Relaxed structures from a DFT study of Hf on Ru's site at the basal ⟨a⟩ edge dislocation in Ru (P63/mmc)

They can include metastable forms and reference structures, such as a clean host or a free molecule. Learned potentials proposed many of the starting structures, and made any amorphous part.

The defect in the dipole's cell (HfRu743), relaxed in PBEsol with the first 500 atoms held:
744
Lattice="41.8698 0 0 0.0729 25.5336 2.3305 0 0 9.3219" pbc="T T T"
Ru 9.901 5.577 0.554
Ru 4.471 1.298 0.74
Ru 15.733 1.311 0.733
Ru 7.262 1.406 0.698
Ru 10.095 1.443 0.69
Ru 12.938 1.419 0.696
Ru 4.173 5.471 0.749
Ru 16.022 5.474 0.738
Ru 7.103 5.578 0.681
Ru 13.245 5.621 0.669
Ru 26.88 0.746 0.822
Ru 29.653 0.678 0.839
Ru 32.44 0.684 0.839
Ru 35.215 0.752 0.82
Ru 24.102 0.865 0.804
Ru 37.989 0.869 0.803
Ru 21.319 1.009 0.784
Ru 40.768 1.008 0.784
Ru 1.676 1.15 0.764
Ru 18.534 1.159 0.763
Ru 29.698 4.915 0.788
Ru 32.416 4.92 0.789
Ru 26.981 4.971 0.786
Ru 35.134 4.976 0.785
Ru 24.264 5.072 0.781
Ru 37.849 5.077 0.781
Ru 21.541 5.201 0.775
Ru 40.57 5.202 0.775
Ru 1.43 5.335 0.768
Ru 18.815 5.339 0.767
Ru 8.628 3.496 1.405
Ru 11.547 3.532 1.365
Ru 0.19 3.17 1.537
Ru 20.036 3.173 1.536
Ru 2.963 3.311 1.514
Ru 17.249 3.324 1.504
Ru 5.788 3.47 1.456
Ru 14.428 3.473 1.461
Ru 36.436 7.144 1.549
Ru 38.963 11.541 1.546
Ru 28.304 2.821 1.577
Ru 31.051 2.791 1.58
Ru 33.801 2.825 1.576
Ru 25.554 2.906 1.566
Ru 36.548 2.911 1.566
Ru 22.799 3.031 1.552
Ru 39.3 3.033 1.553
Ru 39.115 7.257 1.551
Ru 20.35 7.39 1.56
Ru 41.782 7.389 1.557
Ru 2.553 7.53 1.575
Ru 17.712 7.539 1.58
Ru 5.15 7.698 1.622
Ru 15.136 7.723 1.636
Ru 41.578 11.687 1.561
Ru 2.316 11.837 1.58
Ru 17.971 11.848 1.583
Ru 4.92 11.984 1.602
Ru 15.368 11.998 1.605
Ru 7.533 12.089 1.621
Ru 10.146 12.115 1.636
Ru 12.755 12.094 1.623
Ru 41.43 16 1.55
Ru 2.19 16.139 1.56
Ru 4.835 16.262 1.568
Ru 7.493 16.35 1.574
Ru 15.468 16.273 1.569
Ru 10.153 16.38 1.577
Ru 12.812 16.356 1.575
Ru 7.663 7.888 1.708
Ru 12.62 7.874 1.74
Ru 10.159 7.818 1.769
Ru 11.422 5.6 2.842
Ru 8.68 5.588 2.918
Ru 8.665 1.425 3.028
Ru 11.523 1.447 3.008
Ru 14.332 1.374 3.049
Ru 5.598 5.536 3.048
Ru 25.491 0.802 3.143
Ru 36.601 0.806 3.144
Ru 22.711 0.936 3.125
Ru 39.378 0.937 3.123
Ru 0.287 1.079 3.105
Ru 19.927 1.083 3.104
Ru 3.072 1.224 3.084
Ru 17.135 1.235 3.081
Ru 5.876 1.366 3.051
Ru 31.057 4.91 3.119
Ru 33.775 4.941 3.117
Ru 25.622 5.018 3.114
Ru 36.492 5.023 3.114
Ru 22.904 5.135 3.109
Ru 39.209 5.138 3.109
Ru 0.062 5.268 3.103
Ru 20.179 5.269 3.102
Ru 2.804 5.402 3.094
Ru 17.424 5.408 3.087
Ru 14.637 5.551 3.055
Ru 39.031 9.393 3.096
Ru 41.662 9.532 3.106
Ru 2.405 9.682 3.123
Ru 17.877 9.694 3.126
Ru 41.514 13.845 3.095
Ru 2.259 13.991 3.11
Ru 4.883 14.128 3.126
Ru 15.413 14.139 3.127
Ru 7.516 14.218 3.138
Ru 12.781 14.225 3.141
Ru 10.149 14.255 3.145
Ru 41.309 18.143 3.099
Ru 2.106 18.274 3.105
Ru 18.208 18.285 3.106
Ru 4.784 18.389 3.108
Ru 15.529 18.399 3.109
Ru 7.47 18.469 3.11
Ru 10.157 18.503 3.111
Ru 12.845 18.476 3.11
Ru 38.25 22.219 3.148
Ru 41.029 22.362 3.119
Ru 1.918 22.499 3.104
Ru 18.419 22.509 3.104
Ru 4.67 22.621 3.091
Ru 15.664 22.633 3.09
Ru 7.418 22.709 3.08
Ru 10.166 22.745 3.076
Ru 12.916 22.717 3.08
Ru 28.269 0.706 3.165
Ru 31.045 0.668 3.172
Ru 33.83 0.711 3.159
Ru 4.992 9.849 3.151
Ru 15.295 9.866 3.158
Ru 7.577 9.971 3.202
Ru 10.145 9.992 3.228
Ru 12.716 9.982 3.209
Ru 10.095 3.496 3.707
Ru 12.965 3.523 3.729
Ru 4.374 3.387 3.818
Ru 15.847 3.402 3.819
Ru 7.219 3.535 3.766
Ru 6.004 24.78 3.836
Ru 14.339 24.794 3.835
Ru 8.776 24.852 3.818
Ru 11.563 24.857 3.816
Ru 29.679 2.797 3.911
Ru 32.426 2.8 3.909
Ru 26.929 2.857 3.902
Ru 35.174 2.863 3.902
Ru 24.178 2.965 3.89
Ru 37.924 2.969 3.89
Ru 21.42 3.101 3.875
Ru 40.679 3.101 3.876
Ru 1.574 3.241 3.858
Ru 18.645 3.248 3.851
Ru 35.094 7.098 3.878
Ru 37.776 7.198 3.88
Ru 21.679 7.32 3.885
Ru 40.451 7.322 3.884
Ru 1.236 7.458 3.894
Ru 19.028 7.463 3.896
Ru 3.858 7.61 3.922
Ru 16.419 7.627 3.931
Ru 40.271 11.614 3.884
Ru 1.012 11.762 3.901
Ru 3.618 11.914 3.922
Ru 16.671 11.926 3.925
Ru 6.225 12.043 3.942
Ru 14.065 12.057 3.946
Ru 40.121 15.926 3.873
Ru 0.873 16.07 3.886
Ru 3.511 16.205 3.895
Ru 16.792 16.215 3.895
Ru 6.163 16.311 3.901
Ru 14.141 16.321 3.902
Ru 8.823 16.374 3.906
Ru 11.482 16.376 3.906
Ru 39.795 20.197 3.889
Ru 0.649 20.329 3.881
Ru 3.369 20.455 3.876
Ru 16.955 20.466 3.876
Ru 6.086 20.557 3.871
Ru 8.803 20.618 3.868
Ru 11.521 20.618 3.868
Ru 14.239 20.567 3.871
Ru 36.747 24.236 3.919
Ru 39.541 24.381 3.892
Ru 0.451 24.524 3.873
Ru 19.899 24.53 3.872
Ru 3.228 24.663 3.855
Ru 17.116 24.674 3.852
Ru 6.408 7.809 3.983
Ru 13.884 7.835 4.021
Ru 8.841 12.116 3.961
Ru 11.449 12.112 3.962
Ru 8.9 7.882 4.086
Ru 11.399 7.853 4.086
Ru 10.269 5.571 5.209
Ru 13.051 5.58 5.301
Ru 21.319 1.009 5.445
Ru 40.768 1.008 5.445
Ru 1.677 1.151 5.426
Ru 18.533 1.158 5.423
Ru 4.471 1.296 5.399
Ru 15.732 1.314 5.398
Ru 7.263 1.408 5.362
Ru 10.099 1.441 5.35
Ru 12.938 1.415 5.354
Ru 29.699 4.918 5.45
Ru 32.417 4.917 5.449
Ru 26.981 4.971 5.446
Ru 35.133 4.976 5.447
Ru 24.264 5.072 5.442
Ru 37.85 5.078 5.442
Ru 21.542 5.2 5.436
Ru 40.57 5.203 5.437
Ru 1.424 5.335 5.429
Ru 18.805 5.34 5.428
Ru 4.2 5.466 5.408
Ru 16.055 5.485 5.403
Ru 6.974 5.611 5.356
Ru 37.711 9.328 5.423
Ru 40.349 9.462 5.431
Ru 1.101 9.605 5.444
Ru 19.177 9.613 5.447
Ru 40.21 13.77 5.416
Ru 0.951 13.918 5.433
Ru 3.57 14.062 5.449
Ru 39.986 18.074 5.423
Ru 0.77 18.21 5.434
Ru 3.444 18.335 5.437
Ru 16.87 18.346 5.438
Ru 6.126 18.435 5.439
Ru 14.188 18.442 5.44
Ru 8.813 18.493 5.441
Ru 11.502 18.498 5.441
Ru 0.54 22.431 5.442
Ru 19.799 22.439 5.442
Ru 3.295 22.563 5.428
Ru 17.041 22.574 5.428
Ru 6.044 22.671 5.416
Ru 8.793 22.734 5.408
Ru 11.54 22.739 5.406
Ru 14.29 22.681 5.415
Ru 26.879 0.745 5.482
Ru 29.655 0.68 5.501
Ru 32.442 0.682 5.499
Ru 35.215 0.753 5.481
Ru 24.102 0.865 5.465
Ru 37.99 0.869 5.463
Ru 3.703 9.761 5.466
Ru 16.585 9.782 5.469
Ru 6.28 9.925 5.505
Ru 14.003 9.938 5.516
Ru 16.725 14.076 5.45
Ru 6.198 14.183 5.463
Ru 8.833 14.246 5.474
Ru 14.098 14.19 5.466
Ru 11.465 14.251 5.474
Ru 39.644 22.291 5.46
Ru 8.864 9.995 5.552
Ru 11.425 9.997 5.553
Ru 8.654 3.524 6.037
Ru 5.778 3.46 6.131
Ru 11.563 3.492 6.06
Ru 14.411 3.491 6.104
Ru 10.173 24.868 6.145
Ru 28.303 2.821 6.237
Ru 31.052 2.791 6.241
Ru 33.8 2.825 6.238
Ru 25.555 2.905 6.227
Ru 36.549 2.911 6.227
Ru 22.8 3.03 6.213
Ru 39.301 3.033 6.214
Ru 0.189 3.17 6.199
Ru 20.034 3.174 6.195
Ru 2.968 3.313 6.171
Ru 17.253 3.323 6.17
Ru 36.436 7.144 6.209
Ru 39.115 7.258 6.212
Ru 20.35 7.39 6.219
Ru 41.782 7.389 6.219
Ru 2.556 7.528 6.234
Ru 17.717 7.541 6.242
Ru 38.963 11.541 6.207
Ru 41.578 11.687 6.222
Ru 2.316 11.837 6.241
Ru 17.971 11.849 6.244
Ru 41.43 15.999 6.211
Ru 2.19 16.139 6.221
Ru 4.835 16.262 6.229
Ru 7.493 16.349 6.235
Ru 15.468 16.273 6.23
Ru 10.152 16.38 6.238
Ru 12.812 16.356 6.235
Ru 38.414 20.13 6.224
Ru 41.158 20.264 6.215
Ru 2.01 20.394 6.209
Ru 18.316 20.404 6.209
Ru 4.727 20.509 6.204
Ru 15.597 20.52 6.204
Ru 7.445 20.594 6.2
Ru 10.162 20.626 6.198
Ru 12.879 20.6 6.2
Ru 38.146 24.308 6.234
Ru 21.291 24.456 6.213
Ru 40.931 24.453 6.213
Ru 1.84 24.595 6.194
Ru 18.507 24.604 6.193
Ru 4.617 24.726 6.174
Ru 15.727 24.736 6.174
Ru 7.388 24.823 6.159
Ru 12.949 24.831 6.153
Ru 5.148 7.696 6.282
Ru 15.139 7.734 6.302
Ru 4.92 11.984 6.263
Ru 15.369 11.998 6.266
Ru 7.533 12.088 6.28
Ru 10.145 12.115 6.297
Ru 12.755 12.094 6.286
Ru 35.341 24.166 6.268
Ru 10.139 7.82 6.431
Ru 7.669 7.877 6.381
Ru 12.633 7.89 6.387
Ru 8.727 5.606 7.514
Ru 11.46 5.591 7.553
Ru 3.073 1.223 7.745
Ru 17.135 1.237 7.741
Ru 5.872 1.363 7.715
Ru 8.673 1.441 7.674
Ru 11.529 1.432 7.689
Ru 14.325 1.382 7.705
Ru 5.578 5.539 7.727
Ru 14.614 5.551 7.693
Ru 7.418 22.709 7.742
Ru 10.167 22.744 7.737
Ru 12.915 22.716 7.74
Ru 28.265 0.705 7.822
Ru 31.051 0.667 7.833
Ru 33.826 0.711 7.824
Ru 25.493 0.8 7.807
Ru 36.601 0.808 7.803
Ru 22.712 0.935 7.785
Ru 39.378 0.937 7.785
Ru 0.286 1.079 7.766
Ru 19.926 1.083 7.765
Ru 31.057 4.91 7.78
Ru 33.775 4.941 7.779
Ru 25.622 5.018 7.775
Ru 36.492 5.023 7.775
Ru 22.904 5.135 7.77
Ru 39.209 5.138 7.77
Ru 0.06 5.268 7.764
Ru 20.178 5.269 7.763
Ru 2.807 5.401 7.752
Ru 17.427 5.41 7.752
Ru 39.031 9.393 7.757
Ru 41.662 9.532 7.768
Ru 2.405 9.682 7.783
Ru 17.878 9.694 7.788
Ru 4.992 9.846 7.812
Ru 15.296 9.871 7.82
Ru 41.515 13.844 7.756
Ru 2.259 13.991 7.771
Ru 4.883 14.127 7.786
Ru 15.413 14.14 7.789
Ru 7.516 14.219 7.8
Ru 12.781 14.225 7.801
Ru 10.149 14.255 7.806
Ru 41.309 18.143 7.761
Ru 2.105 18.275 7.767
Ru 18.207 18.285 7.767
Ru 4.785 18.389 7.769
Ru 15.53 18.399 7.77
Ru 7.469 18.47 7.771
Ru 10.158 18.503 7.772
Ru 12.845 18.476 7.771
Ru 38.255 22.221 7.804
Ru 41.028 22.362 7.781
Ru 1.919 22.499 7.765
Ru 18.419 22.508 7.765
Ru 4.671 22.622 7.751
Ru 15.664 22.633 7.752
Ru 7.572 9.978 7.861
Ru 10.147 9.992 7.889
Ru 12.711 9.979 7.872
Ru 7.233 3.523 8.403
Ru 10.09 3.501 8.373
Ru 12.978 3.547 8.415
Ru 21.419 3.101 8.536
Ru 40.678 3.101 8.538
Ru 1.576 3.241 8.517
Ru 18.647 3.249 8.515
Ru 4.365 3.387 8.488
Ru 15.836 3.402 8.469
Ru 35.094 7.1 8.539
Ru 37.776 7.197 8.541
Ru 21.679 7.32 8.545
Ru 40.451 7.322 8.545
Ru 40.271 11.614 8.545
Ru 40.12 15.926 8.534
Ru 0.873 16.071 8.547
Ru 39.789 20.197 8.549
Ru 0.649 20.33 8.542
Ru 3.37 20.455 8.537
Ru 16.956 20.466 8.537
Ru 6.086 20.557 8.532
Ru 8.803 20.615 8.529
Ru 11.521 20.622 8.529
Ru 14.238 20.566 8.532
Ru 0.45 24.524 8.534
Ru 19.899 24.531 8.533
Ru 3.229 24.663 8.515
Ru 17.116 24.675 8.513
Ru 6.003 24.781 8.498
Ru 8.778 24.85 8.479
Ru 14.338 24.793 8.495
Ru 11.565 24.858 8.479
Ru 29.678 2.797 8.571
Ru 32.425 2.8 8.572
Ru 26.929 2.857 8.563
Ru 35.175 2.863 8.563
Ru 24.178 2.964 8.551
Ru 37.923 2.969 8.551
Ru 1.237 7.458 8.554
Ru 19.03 7.463 8.559
Ru 3.858 7.607 8.583
Ru 16.42 7.631 8.595
Ru 1.012 11.762 8.562
Ru 3.618 11.912 8.583
Ru 16.671 11.928 8.587
Ru 6.224 12.047 8.604
Ru 8.841 12.112 8.62
Ru 11.449 12.118 8.625
Ru 14.064 12.053 8.607
Ru 3.511 16.204 8.556
Ru 16.792 16.216 8.557
Ru 6.163 16.312 8.562
Ru 14.141 16.32 8.564
Ru 8.823 16.373 8.567
Ru 11.483 16.377 8.567
Ru 36.747 24.234 8.578
Ru 39.541 24.382 8.554
Ru 6.411 7.811 8.66
Ru 13.888 7.837 8.66
Ru 8.905 7.877 8.739
Ru 11.405 7.865 8.753
Ru 37.71 9.328 10.084
Ru 40.349 9.461 10.092
Ru 1.102 9.605 10.105
Ru 19.177 9.613 10.107
Ru 3.701 9.763 10.126
Ru 16.581 9.779 10.133
Ru 40.21 13.77 10.077
Ru 0.951 13.918 10.094
Ru 3.57 14.063 10.11
Ru 16.725 14.075 10.112
Ru 6.198 14.181 10.124
Ru 8.833 14.248 10.134
Ru 11.465 14.249 10.136
Ru 14.098 14.192 10.126
Ru 39.985 18.074 10.086
Ru 0.77 18.21 10.094
Ru 3.444 18.335 10.098
Ru 16.87 18.346 10.099
Ru 6.126 18.434 10.101
Ru 14.188 18.444 10.101
Ru 8.813 18.495 10.102
Ru 11.502 18.497 10.102
Ru 39.642 22.291 10.123
Ru 0.54 22.431 10.102
Ru 19.8 22.439 10.104
Ru 3.295 22.563 10.089
Ru 17.041 22.575 10.089
Ru 6.044 22.671 10.077
Ru 8.793 22.735 10.068
Ru 11.541 22.739 10.069
Ru 14.289 22.68 10.076
Ru 6.283 9.923 10.167
Ru 14.004 9.938 10.177
Ru 8.863 10.001 10.21
Ru 11.424 9.991 10.218
Ru 4.617 24.724 10.837
Ru 15.725 24.739 10.833
Ru 7.392 24.823 10.816
Ru 12.953 24.833 10.817
Ru 10.167 24.869 10.807
Ru 38.411 20.131 10.888
Ru 41.159 20.264 10.876
Ru 2.01 20.394 10.87
Ru 18.316 20.404 10.87
Ru 4.728 20.509 10.865
Ru 15.597 20.52 10.865
Ru 7.445 20.593 10.861
Ru 10.162 20.626 10.859
Ru 12.88 20.6 10.861
Ru 35.346 24.169 10.926
Ru 38.145 24.309 10.896
Ru 21.292 24.456 10.874
Ru 40.932 24.453 10.874
Ru 1.84 24.595 10.855
Ru 18.506 24.604 10.854
Ru 31.094 15.545 1.42
Ru 33.651 15.558 1.448
Ru 31.063 7.029 1.546
Ru 25.69 7.134 1.548
Ru 28.376 7.064 1.545
Ru 33.752 7.064 1.546
Ru 28.438 11.317 1.512
Ru 31.078 11.267 1.516
Ru 33.709 11.313 1.516
Ru 25.798 11.378 1.533
Ru 36.339 11.406 1.53
Ru 23.179 11.527 1.543
Hf 28.514 15.59 1.451
Ru 25.884 15.655 1.492
Ru 36.223 15.688 1.501
Ru 23.328 15.835 1.521
Ru 38.818 15.851 1.534
Ru 20.734 16.001 1.546
Ru 23.012 7.251 1.55
Ru 20.573 11.688 1.561
Ru 18.107 16.15 1.561
Ru 31.051 17.677 2.885
Ru 33.54 17.662 2.924
Ru 28.539 17.789 2.931
Ru 31.062 13.426 3.011
Ru 33.686 13.447 3.032
Ru 25.853 13.533 3.043
Ru 26.045 17.758 2.984
Ru 36.067 17.839 3.034
Ru 28.34 4.935 3.117
Ru 28.408 9.178 3.08
Ru 31.068 9.155 3.078
Ru 33.729 9.185 3.082
Ru 25.752 9.262 3.086
Ru 36.386 9.271 3.088
Ru 23.107 9.384 3.094
Ru 20.481 9.532 3.107
Ru 28.458 13.394 3.057
Ru 36.299 13.549 3.051
Ru 23.242 13.68 3.068
Ru 38.905 13.696 3.076
Ru 20.641 13.844 3.091
Ru 18.032 14.001 3.111
Ru 23.49 17.993 3.07
Ru 38.664 18.003 3.082
Ru 20.865 18.149 3.096
Ru 21.189 22.364 3.125
Ru 26.841 22.032 3.236
Ru 35.444 22.075 3.19
Ru 23.973 22.211 3.152
Ru 32.577 22.013 3.279
Ru 29.702 22.082 3.278
Ru 29.763 11.271 3.844
Ru 32.388 11.292 3.839
Ru 32.355 15.542 3.758
Ru 27.187 15.599 3.823
Ru 29.799 15.558 3.791
Ru 34.939 15.611 3.811
Ru 24.618 15.741 3.845
Ru 37.516 15.772 3.848
Ru 29.72 7.033 3.875
Ru 32.407 7.041 3.875
Ru 27.032 7.089 3.876
Ru 24.35 7.19 3.879
Ru 27.113 11.328 3.854
Ru 35.023 11.352 3.852
Ru 24.492 11.458 3.863
Ru 37.652 11.472 3.868
Ru 21.877 11.609 3.882
Ru 19.27 11.767 3.903
Ru 22.033 15.921 3.869
Ru 19.422 16.077 3.885
Ru 25.168 20.042 3.916
Ru 37.021 20.066 3.909
Ru 22.423 20.199 3.889
Ru 19.677 20.339 3.882
Ru 25.492 24.218 3.924
Ru 22.688 24.379 3.897
Ru 34.238 19.925 3.964
Ru 28.283 24.126 3.97
Ru 31.14 24.108 3.972
Ru 33.959 24.128 3.956
Ru 28.34 19.987 4.121
Ru 31.029 19.97 4.112
Ru 29.807 17.707 5.23
Ru 32.314 17.665 5.2
Ru 32.379 13.421 5.349
Ru 27.323 17.716 5.265
Ru 34.808 17.726 5.332
Ru 27.079 9.207 5.415
Ru 29.739 9.154 5.41
Ru 32.4 9.16 5.409
Ru 35.058 9.223 5.414
Ru 24.426 9.318 5.42
Ru 21.793 9.457 5.43
Ru 29.772 13.423 5.352
Ru 27.15 13.472 5.37
Ru 34.996 13.491 5.373
Ru 24.542 13.603 5.388
Ru 37.603 13.619 5.394
Ru 21.942 13.763 5.411
Ru 19.337 13.924 5.432
Ru 24.786 17.903 5.375
Ru 37.361 17.923 5.392
Ru 22.186 18.074 5.417
Ru 19.538 18.219 5.431
Ru 25.377 22.13 5.504
Ru 36.847 22.145 5.5
Ru 22.577 22.289 5.47
Ru 28.256 22.045 5.614
Ru 34.006 22.003 5.554
Ru 31.146 22.051 5.612
Ru 31.076 15.548 6.082
Ru 28.497 15.556 6.095
Ru 33.644 15.565 6.109
Ru 31.064 7.031 6.206
Ru 25.69 7.135 6.208
Ru 28.375 7.056 6.207
Ru 33.751 7.064 6.207
Ru 23.011 7.25 6.211
Ru 28.439 11.309 6.173
Ru 31.074 11.277 6.168
Ru 33.705 11.317 6.176
Ru 25.803 11.389 6.185
Ru 36.339 11.406 6.19
Ru 23.183 11.53 6.204
Ru 20.573 11.688 6.222
Ru 25.911 15.665 6.152
Ru 36.228 15.686 6.163
Ru 23.329 15.836 6.185
Ru 38.816 15.851 6.193
Ru 20.731 16.002 6.207
Ru 18.109 16.149 6.222
Ru 23.801 20.128 6.234
Ru 21.04 20.269 6.215
Ru 24.086 24.301 6.239
Ru 26.581 19.989 6.282
Ru 35.625 19.997 6.27
Ru 29.707 24.097 6.316
Ru 32.56 24.117 6.292
Ru 26.879 24.172 6.274
Ru 32.557 19.951 6.41
Ru 29.82 19.968 6.459
Ru 31.057 17.731 7.517
Ru 33.556 17.649 7.606
Ru 28.566 17.662 7.569
Ru 31.071 9.149 7.737
Ru 28.409 9.181 7.741
Ru 33.728 9.184 7.742
Ru 25.749 9.254 7.745
Ru 36.386 9.271 7.749
Ru 28.465 13.446 7.695
Ru 31.073 13.415 7.677
Ru 33.686 13.446 7.691
Ru 25.846 13.526 7.707
Ru 36.301 13.549 7.713
Ru 23.244 13.682 7.729
Ru 38.906 13.696 7.737
Ru 26.05 17.796 7.67
Ru 36.07 17.834 7.692
Ru 23.494 17.994 7.727
Ru 38.667 18.001 7.742
Ru 28.34 4.936 7.778
Ru 23.107 9.383 7.755
Ru 20.481 9.533 7.767
Ru 20.64 13.844 7.751
Ru 18.032 14.001 7.772
Ru 20.864 18.148 7.755
Ru 23.981 22.211 7.821
Ru 21.184 22.365 7.783
Ru 32.598 22.048 7.917
Ru 26.797 22.072 7.865
Ru 35.436 22.065 7.861
Ru 29.701 22.015 7.964
Ru 32.352 15.535 8.422
Ru 27.2 15.604 8.415
Ru 29.8 15.565 8.381
Ru 29.718 7.033 8.536
Ru 32.408 7.037 8.537
Ru 27.033 7.088 8.537
Ru 24.35 7.187 8.54
Ru 27.123 11.327 8.495
Ru 29.755 11.269 8.487
Ru 32.388 11.292 8.501
Ru 35.023 11.353 8.513
Ru 24.492 11.455 8.524
Ru 37.652 11.47 8.529
Ru 21.877 11.608 8.543
Ru 34.938 15.612 8.468
Ru 24.629 15.747 8.499
Ru 37.519 15.769 8.512
Ru 22.033 15.921 8.528
Ru 19.424 16.077 8.546
Ru 19.679 20.339 8.543
Ru 19.271 11.767 8.563
Ru 28.036 19.95 8.649
Ru 34.125 19.961 8.635
Ru 25.22 20.064 8.59
Ru 37.047 20.061 8.569
Ru 22.407 20.198 8.551
Ru 28.287 24.122 8.625
Ru 31.132 24.099 8.632
Ru 33.963 24.133 8.622
Ru 25.487 24.229 8.592
Ru 22.687 24.377 8.556
Ru 31.338 19.951 8.769
Ru 29.828 17.879 9.782
Ru 32.301 17.652 9.898
Ru 27.319 17.755 9.938
Ru 27.14 13.422 10.017
Ru 29.785 13.36 9.993
Ru 32.382 13.417 10.016
Ru 35 13.487 10.032
Ru 24.54 13.593 10.047
Ru 34.803 17.73 9.971
Ru 24.78 17.892 10.023
Ru 27.079 9.213 10.073
Ru 29.738 9.157 10.069
Ru 32.401 9.158 10.069
Ru 35.059 9.221 10.076
Ru 24.424 9.313 10.08
Ru 21.791 9.456 10.091
Ru 37.603 13.622 10.057
Ru 21.939 13.764 10.071
Ru 19.337 13.924 10.093
Ru 37.36 17.924 10.057
Ru 22.181 18.074 10.076
Ru 19.539 18.218 10.094
Ru 22.574 22.288 10.126
Ru 28.252 22.002 10.239
Ru 33.994 22.015 10.235
Ru 25.391 22.134 10.183
Ru 36.854 22.145 10.154
Ru 31.145 22.045 10.268
Ru 35.631 19.997 10.914
Ru 23.797 20.125 10.889
Ru 21.042 20.269 10.877
Ru 26.896 24.153 10.944
Ru 24.085 24.298 10.902
Ru 26.621 19.993 10.969
Ru 29.696 24.111 10.952
Ru 32.554 24.101 10.966
Ru 32.562 19.939 11.101
Ru 29.762 19.973 11.142
